Relaxed point defects in YPrSiTeO4 (Pbcm)

Each is one defect in a periodic cell, named by the atoms that it adds and removes. Nearby atoms may have rearranged, and its site needn't be the most stable one. Unless it was free, the lattice is the bulk crystal's, which may come from another functional.

Y in place of one O atom (O63Pr16Si16Te16Y17, charge +2, atomic moments summing to 0.7 μB), loosely relaxed in r2SCAN:
128
Lattice="0 7.1744 -11.4764 0 7.1744 11.4764 12.203 7.1744 0" pbc="T T T"
Te 3.579 9.922 -8.692
Pr 6.754 10.937 -8.661
Te 8.651 13.536 -8.59
Pr 11.553 14.575 -8.606
O 0.35 9.064 -7.027
O 6.442 9.07 -7.033
O 5.773 12.608 -7.026
O 11.858 12.641 -7.014
O 4.423 7.716 -6.064
O 1.709 11.302 -6.077
O 10.522 14.9 -6.064
O 7.814 11.294 -6.047
Y 2.369 8.965 -5.77
Si 5.397 8.99 -5.754
Y 8.466 8.989 -5.759
Y 3.749 12.551 -5.772
Si 0.705 5.377 -5.737
Si 6.815 12.546 -5.743
Y 9.838 12.567 -5.736
Si 11.507 16.168 -5.746
O 4.398 10.249 -5.46
O 1.681 6.642 -5.376
O 10.491 10.251 -5.447
O 7.786 13.83 -5.419
O 0.357 8.928 -4.471
O 6.442 8.921 -4.474
O 5.769 12.485 -4.459
O 11.858 12.469 -4.461
Pr 6.863 14.202 -2.957
Pr 0.657 6.99 -2.918
Pr 6.772 7 -2.902
Te 3.584 7.999 -2.886
Te 9.688 7.999 -2.884
Pr 5.484 10.556 -2.885
Pr 11.55 10.592 -2.874
Te 2.549 11.597 -2.897
Te 8.623 11.567 -2.869
Te 9.73 15.16 -2.896
Pr 11.57 17.752 -2.86
Te 2.531 4.44 -2.828
O 0.342 1.735 -1.296
O 5.808 5.367 -1.286
O 0.344 8.881 -1.283
O 6.457 8.869 -1.285
O 5.786 12.52 -1.29
O 11.87 12.509 -1.288
O 6.468 16.102 -1.345
O 11.912 19.678 -1.283
Y 3.826 13.581 -1.075
O 4.458 3.137 -0.367
O 1.71 6.661 -0.316
O 7.848 6.665 -0.297
O 4.411 10.123 -0.263
O 10.518 10.253 -0.335
O 1.755 13.831 -0.313
O 7.809 13.827 -0.312
O 10.53 17.429 -0.334
Y 2.321 2.091 -0.073
Si 5.315 16.072 -0.078
Si 0.693 5.428 -0.004
Y 3.796 5.388 0.009
Si 6.852 5.405 -0.005
Y 2.33 8.807 -0.014
Si 5.434 8.878 0.004
Y 8.491 8.978 -0.013
Si 11.5 8.988 -0.01
Si 0.733 12.58 0.007
Si 6.838 12.558 0.002
Y 9.844 12.58 -0.011
Si 11.485 16.143 -0.009
Y 8.432 16.162 -0.031
Y 9.862 19.746 0.002
O 1.693 4.18 0.332
O 4.441 7.625 0.318
O 10.518 7.725 0.31
O 7.811 11.283 0.288
O 10.483 14.889 0.286
O 7.826 18.478 0.3
O 1.623 11.257 0.408
Y 3.711 11.797 1.024
O 6.408 16.193 1.217
O 0.352 1.915 1.259
O 5.807 5.457 1.277
O 0.328 9.012 1.276
O 6.455 9.02 1.292
O 5.83 12.584 1.323
O 11.864 12.665 1.277
O 11.886 19.875 1.278
Te 9.668 17.131 2.842
Pr 0.654 3.804 2.881
Te 2.552 6.362 2.871
Pr 5.531 7.321 2.884
Te 3.512 9.778 2.94
Te 9.73 9.979 2.852
Pr 6.853 10.942 2.923
Pr 0.547 10.963 2.872
Te 8.629 13.566 2.868
Pr 11.549 14.545 2.867
Pr 5.503 14.564 2.895
Te 2.505 13.598 3.007
O 0.315 9.061 4.439
O 6.446 9.05 4.445
O 5.767 12.623 4.451
O 11.87 12.645 4.456
O 4.42 7.711 5.433
O 1.692 11.285 5.429
O 7.806 11.3 5.408
O 10.5 14.888 5.415
Si 0.716 5.385 5.728
Y 2.312 8.974 5.679
Si 5.396 8.994 5.727
Y 8.488 8.984 5.719
Si 6.815 12.566 5.727
Y 9.843 12.57 5.733
Si 11.473 16.162 5.723
Y 3.745 12.565 5.792
O 4.397 10.26 5.989
O 10.51 10.252 6.038
O 7.795 13.835 6.045
O 1.691 6.658 6.057
O 0.326 8.917 6.994
O 6.446 8.932 7.003
O 5.779 12.493 7.014
O 11.873 12.476 7.01
Te 3.498 8.271 8.434
Pr 0.576 7.006 8.538
Pr 5.551 10.644 8.644
Te 8.667 11.598 8.598

Y in place of one Te atom (O64Pr16Si16Te15Y17, charge +1, atomic moments summing to 1.4 μB), loosely relaxed in r2SCAN:
128
Lattice="0 7.1744 -11.4764 0 7.1744 11.4764 12.203 7.1744 0" pbc="T T T"
Te 3.611 10.05 -8.613
Pr 6.773 10.93 -8.61
Te 8.652 13.539 -8.605
Pr 11.574 14.575 -8.6
O 6.441 9.038 -7.013
O 0.349 9.073 -7.017
O 5.796 12.596 -7.022
O 11.865 12.615 -7.032
O 4.4 7.7 -6.066
O 1.705 11.327 -6.111
O 10.527 14.882 -6.064
O 7.817 11.264 -6.049
Y 3.737 12.537 -5.868
Si 0.702 5.362 -5.755
Y 2.37 8.979 -5.761
Y 9.837 12.532 -5.752
Si 5.393 8.961 -5.738
Y 8.467 8.957 -5.728
Si 6.822 12.523 -5.727
Si 11.499 16.157 -5.746
O 1.669 6.639 -5.419
O 4.396 10.217 -5.419
O 10.522 10.218 -5.435
O 7.806 13.794 -5.425
O 0.347 8.908 -4.47
O 6.433 8.878 -4.455
O 5.761 12.45 -4.467
O 11.855 12.449 -4.478
Pr 0.612 6.96 -2.98
Pr 6.759 6.955 -2.878
Te 3.578 7.908 -2.899
Te 9.694 7.957 -2.875
Pr 5.461 10.546 -2.871
Pr 11.551 10.551 -2.859
Te 2.5 11.515 -2.872
Te 8.625 11.532 -2.865
Pr 6.757 14.126 -2.883
Te 9.694 15.125 -2.873
Pr 11.533 17.726 -2.866
Te 2.507 4.368 -2.841
O 0.337 1.723 -1.272
O 5.795 5.273 -1.285
O 0.323 8.803 -1.314
O 6.402 8.824 -1.264
O 5.773 12.489 -1.295
O 11.95 12.528 -1.261
O 6.453 16.035 -1.282
O 11.867 19.654 -1.265
Y 2.385 9.264 -0.37
O 4.427 3.033 -0.332
O 7.835 6.623 -0.322
O 10.513 10.242 -0.334
O 4.46 10.28 -0.334
O 7.811 13.798 -0.31
O 1.683 13.855 -0.316
O 10.568 17.368 -0.31
Y 3.761 12.658 -0.056
Y 2.354 1.802 0.022
Y 3.82 5.258 0.043
Si 6.857 5.353 -0.02
Y 8.458 8.95 -0.003
Si 5.366 8.956 0.023
Si 11.496 8.979 0.011
Si 6.809 12.542 -0.001
Y 9.838 12.526 0.007
Si 0.705 12.592 0.014
Si 5.416 16.124 -0.002
Y 8.488 16.118 -0.008
Si 11.526 16.079 0.008
Y 9.856 19.717 0.012
Si 0.719 5.338 0.064
O 1.783 6.597 0.068
O 10.508 7.714 0.321
O 1.707 11.34 0.325
O 7.785 11.268 0.312
O 10.508 14.845 0.343
O 4.41 14.88 0.338
O 7.839 18.438 0.304
O 1.712 4.074 0.351
O 4.298 7.753 0.366
O 0.337 1.886 1.289
O 5.817 5.438 1.259
O 0.405 8.976 1.267
O 6.425 9.026 1.285
O 5.742 12.62 1.263
O 11.826 12.563 1.296
O 6.456 16.209 1.276
O 11.868 19.822 1.291
Y 2.276 7.455 2.115
Pr 0.679 3.852 2.907
Pr 5.554 7.294 2.886
Te 3.572 9.943 2.948
Te 9.695 9.985 2.869
Pr 6.734 10.932 2.87
Pr 0.618 10.955 2.863
Te 2.519 13.533 2.875
Te 8.523 13.535 2.881
Pr 5.437 14.541 2.879
Pr 11.339 14.511 2.918
Te 9.697 17.163 2.856
O 0.365 9.009 4.457
O 6.436 9.037 4.473
O 5.735 12.604 4.477
O 11.818 12.62 4.484
O 4.393 7.679 5.409
O 1.701 11.279 5.434
O 7.79 11.274 5.434
O 10.493 14.873 5.414
Si 0.711 5.411 5.717
Si 5.388 8.935 5.744
Y 8.466 8.956 5.735
Si 6.798 12.534 5.744
Si 11.504 16.124 5.728
Y 9.827 12.534 5.773
Y 3.737 12.57 5.772
Y 2.365 9.007 5.871
O 1.73 6.667 5.955
O 4.407 10.202 6.097
O 10.505 10.234 6.069
O 7.781 13.801 6.072
O 0.327 8.868 7.029
O 6.437 8.851 7.02
O 5.755 12.457 7.03
O 11.904 12.492 7.025
Pr 0.633 6.971 8.64
Te 3.578 7.923 8.643
Pr 5.464 10.531 8.597
Te 8.627 11.531 8.616

Y in place of one Te atom (O64Pr16Si16Te15Y17, charge +3, atomic moments summing to 1.2 μB), loosely relaxed in r2SCAN:
128
Lattice="0 7.1744 -11.4764 0 7.1744 11.4764 12.203 7.1744 0" pbc="T T T"
Te 3.594 10.096 -8.61
Pr 6.739 10.941 -8.611
Te 8.618 13.579 -8.613
Pr 11.559 14.554 -8.611
O 0.363 9.039 -7.018
O 6.43 9.044 -7.009
O 5.786 12.599 -7.009
O 11.858 12.628 -7.038
O 4.377 7.717 -6.054
O 1.714 11.326 -6.119
O 10.511 14.915 -6.054
O 7.829 11.277 -6.039
Si 0.7 5.361 -5.767
Y 9.843 12.555 -5.753
Y 2.364 9.006 -5.731
Si 5.393 8.96 -5.729
Y 8.455 8.989 -5.701
Y 3.82 12.51 -5.741
Si 6.84 12.537 -5.727
Si 11.507 16.173 -5.749
O 1.676 6.63 -5.427
O 4.403 10.221 -5.394
O 10.573 10.193 -5.435
O 7.812 13.812 -5.42
O 0.353 8.913 -4.469
O 5.792 12.443 -4.452
O 11.856 12.449 -4.485
O 6.428 8.873 -4.444
Pr 0.592 6.967 -3
Pr 6.762 6.959 -2.864
Te 9.697 7.966 -2.875
Pr 5.458 10.535 -2.852
Pr 11.576 10.544 -2.891
Te 2.495 11.534 -2.916
Te 8.657 11.544 -2.87
Pr 6.764 14.133 -2.883
Te 9.694 15.14 -2.875
Pr 11.575 17.718 -2.857
Te 2.494 4.361 -2.832
Te 3.562 7.893 -2.83
O 0.352 1.738 -1.278
O 5.791 5.267 -1.296
O 6.443 8.876 -1.272
O 5.76 12.465 -1.306
O 6.428 16.049 -1.304
O 11.856 19.625 -1.263
O 0.354 8.768 -1.248
O 12.013 12.693 -1.134
O 4.4 3.046 -0.352
O 7.811 6.638 -0.327
O 4.414 10.215 -0.292
O 10.562 10.295 -0.328
O 1.677 13.805 -0.321
O 7.789 13.805 -0.338
O 10.572 17.368 -0.313
Y 2.392 9.071 -0.156
Y 3.742 12.616 -0.067
Y 2.364 1.83 -0.015
Y 3.82 5.334 -0.006
Si 6.84 5.362 -0.02
Si 5.409 8.941 0.015
Y 8.473 8.987 0
Si 11.507 8.999 0.002
Si 0.7 12.537 0.019
Si 6.796 12.541 -0.012
Y 9.835 12.575 -0.041
Si 5.392 16.136 -0.018
Si 11.506 16.071 0.027
Y 8.455 16.165 -0.049
Y 9.843 19.731 0.005
Si 0.785 5.48 0.183
O 10.509 7.741 0.306
O 1.679 11.26 0.315
O 7.798 11.286 0.299
O 4.377 14.892 0.306
O 7.831 18.452 0.291
O 1.714 4.151 0.373
O 1.896 6.703 0.391
O 4.444 7.667 0.352
O 10.432 14.869 0.358
O 5.717 12.608 1.246
O 0.361 1.864 1.271
O 5.787 5.423 1.261
O 0.329 8.911 1.343
O 6.447 9.047 1.295
O 6.431 16.22 1.261
O 11.857 19.805 1.289
O 11.968 12.763 1.472
Pr 0.613 3.734 2.865
Y 1.822 7.115 2.863
Pr 5.539 7.311 2.863
Te 3.428 9.666 2.865
Te 9.675 10.005 2.867
Pr 0.589 10.932 2.864
Pr 6.692 10.924 2.865
Te 2.539 13.453 2.863
Te 8.384 13.511 2.864
Pr 5.397 14.56 2.864
Pr 11.032 14.612 2.864
Te 9.644 17.296 2.863
O 11.968 12.763 4.257
O 0.329 8.911 4.386
O 6.446 9.044 4.433
O 5.716 12.608 4.483
O 1.896 6.703 5.338
O 4.442 7.668 5.377
O 1.68 11.259 5.414
O 7.795 11.285 5.429
O 10.433 14.869 5.369
Si 0.785 5.481 5.546
Si 5.408 8.94 5.714
Y 8.473 8.985 5.728
Si 6.796 12.541 5.741
Si 11.507 16.07 5.701
Y 3.741 12.617 5.795
Y 9.834 12.573 5.768
Y 2.393 9.07 5.883
O 4.415 10.215 6.021
O 10.563 10.295 6.059
O 7.789 13.804 6.067
O 12.013 12.693 6.864
O 0.354 8.767 6.976
O 6.443 8.874 7.001
O 5.76 12.467 7.035
Te 3.559 7.893 8.558
Pr 5.458 10.536 8.579
Te 8.657 11.544 8.6
Pr 0.595 6.967 8.729

Y in place of one Te atom (O64Pr16Si16Te15Y17, charge +5), loosely relaxed in r2SCAN:
128
Lattice="0 7.1744 -11.4764 0 7.1744 11.4764 12.203 7.1744 0" pbc="T T T"
Pr 6.811 11.01 -8.62
Te 8.654 13.559 -8.585
Pr 11.543 14.528 -8.598
O 6.352 9.129 -7.099
O 0.354 8.985 -6.985
O 11.875 12.619 -7.018
O 5.875 12.606 -6.93
O 4.372 7.741 -6.134
O 1.652 11.207 -6.07
O 7.877 11.247 -5.995
O 10.5 14.851 -6.027
Si 5.351 9.013 -5.789
Si 0.714 5.35 -5.74
Y 8.457 8.987 -5.724
Y 9.863 12.536 -5.716
Si 11.494 16.101 -5.712
Y 2.33 8.951 -5.613
O 4.302 10.243 -5.563
Si 6.885 12.495 -5.646
Y 3.815 12.564 -5.603
O 1.697 6.609 -5.384
O 10.529 10.199 -5.41
O 7.849 13.773 -5.331
O 6.393 8.929 -4.511
O 11.874 12.424 -4.457
O 0.329 8.84 -4.421
O 5.811 12.39 -4.386
Te 2.505 4.266 -2.901
Pr 0.616 6.902 -2.913
Pr 6.785 6.939 -2.944
Te 3.615 7.86 -2.901
Te 9.686 7.944 -2.897
Pr 11.524 10.514 -2.869
Te 2.51 11.484 -2.868
Pr 11.505 17.696 -2.878
Pr 5.521 10.512 -2.765
Te 8.608 11.497 -2.811
Pr 6.777 14.12 -2.832
Te 9.705 15.077 -2.8
O 5.869 5.24 -1.36
O 0.287 1.694 -1.293
O 0.34 8.799 -1.303
O 5.734 12.498 -1.264
O 11.867 19.629 -1.264
O 6.351 8.714 -1.216
O 6.42 16.073 -1.223
O 11.877 12.5 -1.143
Y 2.397 9.487 -0.585
O 7.913 6.599 -0.384
Y 3.891 5.287 -0.259
O 10.498 10.241 -0.29
O 4.487 10.252 -0.324
O 7.767 13.796 -0.297
O 1.665 13.871 -0.346
O 10.595 17.331 -0.264
Y 2.305 1.822 -0.169
O 4.359 3.072 -0.235
O 1.88 6.522 -0.214
Si 6.916 5.354 -0.071
Y 9.751 12.556 -0.109
Si 0.786 5.303 0.048
Y 8.448 8.906 -0.007
Si 11.473 8.964 0.019
Si 6.766 12.536 0.029
Si 0.694 12.613 0.016
Y 3.748 12.762 -0.039
Si 11.535 16.026 0.017
Si 5.376 16.177 0.045
Y 8.482 16.152 0.009
Y 9.876 19.706 0.01
Si 5.323 8.893 0.07
O 1.658 3.966 0.27
O 10.494 7.694 0.322
O 7.725 11.253 0.343
O 1.722 11.379 0.341
O 7.867 18.426 0.296
O 4.155 7.75 0.441
O 10.514 14.805 0.393
O 4.348 14.951 0.394
O 5.876 5.524 1.177
O 0.336 1.849 1.289
O 0.473 8.843 1.267
O 6.385 8.95 1.323
O 5.709 12.642 1.298
O 11.875 19.819 1.303
O 6.354 16.284 1.365
O 0.127 5.71 1.518
Y 2.17 7.375 1.778
Te 3.376 4.884 2.822
Pr 0.5 3.69 2.948
Te 3.484 9.772 2.905
Te 9.648 9.972 2.874
Pr 6.708 10.901 2.861
Pr 0.618 10.969 2.904
Te 8.493 13.505 2.86
Te 2.53 13.683 2.876
Pr 5.477 14.527 2.903
Te 9.69 17.204 2.862
Pr 5.635 7.266 2.969
Pr 11.225 14.537 2.98
O 0.327 8.969 4.436
O 5.73 12.592 4.441
O 11.889 12.643 4.422
O 6.451 9.016 4.461
O 4.414 7.648 5.391
O 1.705 11.271 5.376
O 7.79 11.27 5.411
O 10.468 14.857 5.401
Si 0.732 5.351 5.704
Si 5.398 8.912 5.731
Si 6.793 12.525 5.714
Y 3.736 12.568 5.746
Si 11.493 16.099 5.734
Y 8.48 8.945 5.778
Y 2.36 8.981 5.849
Y 9.819 12.535 5.806
O 1.778 6.595 5.895
O 7.76 13.807 6.043
O 4.413 10.179 6.051
O 10.531 10.208 6.081
O 0.336 8.823 7.013
O 6.44 8.825 7.011
O 5.744 12.447 6.995
O 11.904 12.482 6.998
Pr 5.502 10.498 8.52
Pr 0.592 6.943 8.627
Te 3.602 7.855 8.613
Te 8.625 11.486 8.58

Y in place of one Te atom (O64Pr16Si16Te15Y17, charge -1, atomic moments summing to 2.7 μB), loosely relaxed in r2SCAN:
128
Lattice="0 7.1744 -11.4764 0 7.1744 11.4764 12.203 7.1744 0" pbc="T T T"
Te 3.618 10.055 -8.612
Pr 6.781 10.958 -8.619
Te 8.679 13.529 -8.596
Pr 11.581 14.572 -8.6
O 6.439 9.048 -7.015
O 0.353 9.059 -7.009
O 5.802 12.582 -7.022
O 11.865 12.609 -7.032
O 4.41 7.689 -6.076
O 1.686 11.303 -6.094
O 10.528 14.875 -6.055
O 7.815 11.267 -6.037
Y 3.707 12.56 -5.943
Si 0.706 5.351 -5.76
Y 2.371 8.953 -5.774
Y 9.836 12.532 -5.755
Si 5.385 8.96 -5.745
Y 8.448 8.958 -5.731
Si 6.816 12.523 -5.721
Si 11.503 16.149 -5.742
O 1.672 6.628 -5.418
O 4.387 10.213 -5.43
O 10.45 10.231 -5.372
O 7.799 13.798 -5.422
O 0.346 8.898 -4.462
O 6.426 8.884 -4.46
O 5.765 12.447 -4.459
O 11.857 12.44 -4.482
Pr 0.615 6.952 -2.96
Pr 6.753 6.957 -2.88
Te 3.587 7.929 -2.911
Te 9.678 7.958 -2.859
Pr 11.553 10.549 -2.854
Pr 5.444 10.556 -2.878
Te 2.494 11.504 -2.853
Pr 6.747 14.133 -2.883
Te 9.678 15.117 -2.876
Pr 11.543 17.721 -2.857
Te 2.505 4.365 -2.845
Te 8.618 11.546 -2.847
O 0.333 1.709 -1.283
O 5.815 5.288 -1.29
O 0.315 8.815 -1.322
O 6.408 8.825 -1.277
O 5.775 12.491 -1.285
O 11.912 12.512 -1.285
O 6.457 16.038 -1.271
O 11.868 19.66 -1.269
O 4.465 10.276 -0.359
O 4.432 3.037 -0.329
O 7.848 6.628 -0.311
Y 2.38 9.221 -0.328
O 10.513 10.23 -0.332
O 7.81 13.809 -0.3
O 1.692 13.852 -0.313
O 10.565 17.372 -0.308
O 1.738 6.62 -0.053
Y 2.356 1.811 0.001
Y 3.787 5.297 0.009
Si 0.705 5.352 0.033
Si 6.857 5.365 -0.012
Y 8.458 8.943 0.004
Si 5.372 8.957 0.013
Si 11.5 8.969 0.006
Si 6.813 12.549 0.004
Y 9.841 12.53 0.017
Si 0.709 12.591 0.006
Y 3.758 12.639 -0.038
Si 5.416 16.127 0.007
Y 8.491 16.117 0.006
Si 11.526 16.08 0.007
Y 9.863 19.714 0.03
O 1.68 4.073 0.326
O 10.51 7.706 0.321
O 4.3 7.756 0.337
O 1.707 11.338 0.326
O 7.789 11.276 0.321
O 10.507 14.847 0.327
O 7.84 18.444 0.304
O 4.416 14.882 0.357
O 0.347 1.874 1.274
O 5.826 5.452 1.264
O 0.41 8.983 1.253
O 6.437 9.026 1.267
O 5.755 12.634 1.271
O 11.807 12.567 1.264
O 6.46 16.215 1.282
O 11.876 19.822 1.286
Y 2.413 7.339 2.14
Pr 0.659 10.936 2.849
Pr 0.689 3.88 2.888
Pr 5.521 7.315 2.934
Te 3.622 10 2.888
Te 9.692 9.981 2.867
Pr 6.756 10.934 2.868
Te 2.516 13.568 2.879
Te 8.569 13.555 2.891
Pr 5.449 14.544 2.882
Pr 11.466 14.519 2.948
Te 9.697 17.142 2.855
O 0.237 9.127 4.481
O 6.464 9.064 4.507
O 5.747 12.602 4.473
O 11.803 12.616 4.512
O 1.708 11.279 5.408
O 7.805 11.288 5.443
O 4.463 7.667 5.464
O 10.471 14.881 5.452
Y 2.339 8.857 5.609
Si 0.689 5.373 5.748
Y 8.473 8.959 5.74
Y 3.727 12.488 5.739
Si 6.796 12.537 5.747
Si 5.407 8.957 5.774
Y 9.82 12.544 5.777
Si 11.45 16.158 5.773
O 1.68 6.624 6.083
O 4.411 10.207 6.103
O 10.504 10.225 6.068
O 7.767 13.811 6.08
O 0.308 8.877 7.03
O 5.754 12.451 7.029
O 11.867 12.453 7.046
O 6.462 8.885 7.051
Pr 0.653 6.974 8.597
Te 3.585 7.938 8.649
Pr 5.44 10.542 8.616
Te 8.615 11.539 8.62

Y in place of one Te atom (O64Pr16Si16Te15Y17, charge -3), loosely relaxed in r2SCAN:
128
Lattice="0 7.1744 -11.4764 0 7.1744 11.4764 12.203 7.1744 0" pbc="T T T"
Te 3.605 10.061 -8.605
Pr 6.782 10.977 -8.608
Te 8.632 13.59 -8.607
Pr 11.571 14.59 -8.606
O 0.358 9.055 -6.999
O 6.449 9.055 -7.017
O 5.788 12.573 -7.008
O 11.865 12.619 -7.046
O 4.428 7.686 -6.081
O 1.674 11.299 -6.073
O 7.822 11.282 -6.051
O 10.533 14.876 -6.052
Y 3.682 12.616 -5.966
Si 0.703 5.357 -5.771
Y 2.381 8.966 -5.783
Y 9.84 12.535 -5.79
Si 5.395 8.961 -5.746
Y 8.469 8.962 -5.746
Si 6.811 12.535 -5.722
Si 11.51 16.15 -5.736
O 1.672 6.629 -5.425
O 4.396 10.206 -5.421
O 10.509 10.224 -5.436
O 7.801 13.807 -5.421
O 0.35 8.902 -4.455
O 6.44 8.889 -4.464
O 11.849 12.454 -4.496
O 5.792 12.446 -4.438
Pr 0.629 6.955 -2.967
Pr 6.762 6.971 -2.886
Te 3.579 7.932 -2.915
Te 9.682 7.972 -2.881
Pr 5.434 10.566 -2.898
Pr 11.577 10.552 -2.891
Te 8.63 11.557 -2.889
Pr 6.749 14.136 -2.879
Te 9.681 15.126 -2.876
Te 2.503 4.385 -2.848
Te 2.489 11.51 -2.84
Pr 11.55 17.718 -2.844
O 0.338 1.713 -1.301
O 5.832 5.296 -1.301
O 0.298 8.795 -1.322
O 6.42 8.849 -1.303
O 5.771 12.479 -1.292
O 11.936 12.519 -1.306
O 6.456 16.042 -1.262
O 11.864 19.663 -1.264
O 10.508 10.226 -0.355
O 4.448 10.275 -0.372
O 4.436 3.039 -0.318
O 7.855 6.635 -0.322
Y 2.365 9.157 -0.266
O 1.693 13.844 -0.298
O 7.796 13.806 -0.321
O 10.555 17.372 -0.317
Y 2.36 1.817 0.02
Si 0.706 5.368 0.035
Si 6.872 5.364 -0.025
O 1.732 6.646 -0.006
Y 8.447 8.942 0.015
Si 5.374 8.968 -0.017
Si 11.5 8.97 -0.016
Si 6.809 12.54 -0.005
Y 9.836 12.522 -0.032
Si 0.705 12.589 0.012
Y 3.753 12.585 0.009
Si 5.415 16.13 0.018
Y 8.481 16.115 0.006
Si 11.511 16.077 0.001
Y 9.867 19.715 0.042
Y 3.798 5.342 0.06
O 1.685 4.095 0.339
O 4.323 7.749 0.269
O 10.509 7.709 0.301
O 1.682 11.323 0.345
O 7.801 11.274 0.277
O 10.479 14.849 0.314
O 7.862 18.446 0.285
O 4.427 14.88 0.377
O 0.346 1.87 1.249
O 5.844 5.42 1.244
O 0.378 8.981 1.248
O 6.428 9.049 1.238
O 11.75 12.538 1.21
O 5.759 12.62 1.265
O 6.465 16.228 1.288
O 11.868 19.83 1.29
Y 2.372 7.287 2.285
Pr 0.673 10.918 2.844
Pr 0.666 3.92 2.887
Pr 5.251 7.219 2.87
Te 3.616 10.018 2.888
Te 9.687 9.997 2.865
Pr 6.707 10.875 2.881
Te 8.534 13.512 2.877
Te 2.52 13.578 2.888
Pr 5.449 14.543 2.883
Pr 11.417 14.47 2.89
Te 9.676 17.169 2.852
O 0.32 9.019 4.451
O 5.75 12.595 4.48
O 11.764 12.594 4.546
O 6.489 9.077 4.553
O 1.687 11.273 5.399
O 10.477 14.878 5.434
O 7.82 11.3 5.466
O 4.529 7.666 5.629
Y 2.426 8.847 5.653
Y 8.48 8.955 5.736
Y 3.731 12.466 5.718
Si 11.498 16.127 5.734
Si 0.677 5.368 5.755
Si 5.46 8.967 5.823
Si 6.801 12.542 5.751
Y 9.819 12.548 5.785
O 1.659 6.629 6.084
O 4.451 10.218 6.137
O 10.508 10.222 6.072
O 7.768 13.824 6.073
O 0.32 8.863 7.021
O 5.765 12.465 7.036
O 6.513 8.925 7.105
O 11.866 12.452 7.066
Pr 0.661 6.974 8.594
Pr 5.443 10.562 8.641
Te 8.637 11.561 8.627
Te 3.586 7.956 8.688

Y in place of one Te atom (O64Pr16Si16Te15Y17, charge +2, atomic moments summing to 0.7 μB), loosely relaxed in r2SCAN:
128
Lattice="0 7.1744 -11.4764 0 7.1744 11.4764 12.203 7.1744 0" pbc="T T T"
Te 3.59 10.046 -8.611
Pr 6.738 10.939 -8.611
Te 8.648 13.56 -8.614
Pr 11.562 14.549 -8.611
O 0.361 9.02 -7.015
O 6.438 9.036 -7.01
O 5.808 12.598 -7.018
O 11.864 12.625 -7.03
O 1.701 11.307 -6.13
O 4.385 7.706 -6.05
O 7.832 11.274 -6.029
O 10.508 14.904 -6.048
Si 0.706 5.368 -5.758
Y 3.814 12.498 -5.846
Y 2.365 9 -5.736
Si 5.395 8.954 -5.736
Y 8.46 8.979 -5.708
Si 6.843 12.537 -5.726
Y 9.843 12.551 -5.748
Si 11.504 16.163 -5.75
O 1.677 6.641 -5.424
O 4.408 10.218 -5.411
O 10.555 10.207 -5.417
O 7.813 13.815 -5.42
O 0.349 8.916 -4.469
O 5.783 12.453 -4.464
O 11.861 12.455 -4.479
O 6.429 8.873 -4.448
Pr 0.589 6.981 -2.996
Pr 6.758 6.965 -2.86
Te 9.694 7.985 -2.874
Pr 5.456 10.552 -2.876
Pr 11.566 10.56 -2.868
Te 2.502 11.567 -2.937
Te 8.654 11.56 -2.863
Pr 6.758 14.139 -2.886
Te 9.696 15.159 -2.878
Pr 11.566 17.734 -2.879
Te 2.5 4.392 -2.808
Te 3.551 7.924 -2.848
O 0.349 1.741 -1.277
O 5.782 5.277 -1.284
O 0.352 8.789 -1.263
O 6.435 8.884 -1.284
O 5.768 12.468 -1.306
O 6.428 16.049 -1.3
O 11.861 19.63 -1.269
O 12.015 12.673 -1.156
O 4.405 3.042 -0.335
O 7.812 6.64 -0.329
O 4.406 10.226 -0.305
O 10.557 10.284 -0.322
O 1.677 13.816 -0.323
O 7.793 13.81 -0.327
O 10.555 17.382 -0.331
Y 2.385 9.076 -0.139
Y 3.746 12.61 -0.07
Y 2.365 1.824 -0.009
Si 6.843 5.362 -0.022
Si 5.397 8.949 0.002
Y 8.467 8.983 -0.004
Si 11.503 8.989 0.003
Si 0.706 12.543 0.012
Si 6.805 12.542 -0.012
Y 9.847 12.563 -0.005
Si 5.395 16.129 -0.012
Si 11.503 16.097 0.012
Y 8.46 16.154 -0.041
Y 9.843 19.726 0
Y 3.814 5.322 0.099
Si 0.761 5.453 0.184
O 4.425 7.679 0.327
O 10.506 7.73 0.299
O 1.698 11.276 0.295
O 7.803 11.285 0.301
O 4.386 14.879 0.302
O 7.833 18.449 0.28
O 1.701 4.132 0.383
O 1.85 6.691 0.418
O 10.454 14.879 0.352
O 5.726 12.605 1.246
O 0.359 1.845 1.269
O 5.809 5.422 1.27
O 0.331 8.98 1.31
O 6.439 9.054 1.277
O 6.438 16.211 1.262
O 11.863 19.8 1.282
O 11.879 12.682 1.421
Pr 0.607 3.716 2.865
Y 1.945 7.044 2.865
Pr 5.526 7.306 2.863
Te 3.436 9.687 2.866
Te 9.657 9.99 2.866
Pr 0.598 10.931 2.864
Pr 6.693 10.92 2.866
Te 2.538 13.464 2.862
Te 8.438 13.503 2.865
Pr 5.413 14.545 2.864
Pr 11.129 14.621 2.864
Te 9.649 17.267 2.863
O 11.879 12.683 4.308
O 0.332 8.979 4.418
O 6.438 9.051 4.451
O 5.725 12.606 4.483
O 1.85 6.691 5.312
O 4.423 7.679 5.401
O 1.699 11.276 5.436
O 7.8 11.285 5.427
O 10.455 14.879 5.375
Si 0.761 5.453 5.546
Si 5.397 8.948 5.727
Y 8.467 8.982 5.734
Si 6.804 12.543 5.741
Y 9.846 12.562 5.733
Si 11.503 16.097 5.717
Y 3.745 12.611 5.798
Y 2.385 9.076 5.867
O 4.408 10.226 6.034
O 10.558 10.284 6.052
O 7.793 13.81 6.055
O 12.015 12.672 6.886
O 0.352 8.789 6.992
O 6.435 8.882 7.012
O 5.767 12.47 7.035
Te 3.551 7.924 8.574
Pr 5.457 10.552 8.602
Te 8.654 11.559 8.59
Pr 0.588 6.981 8.724
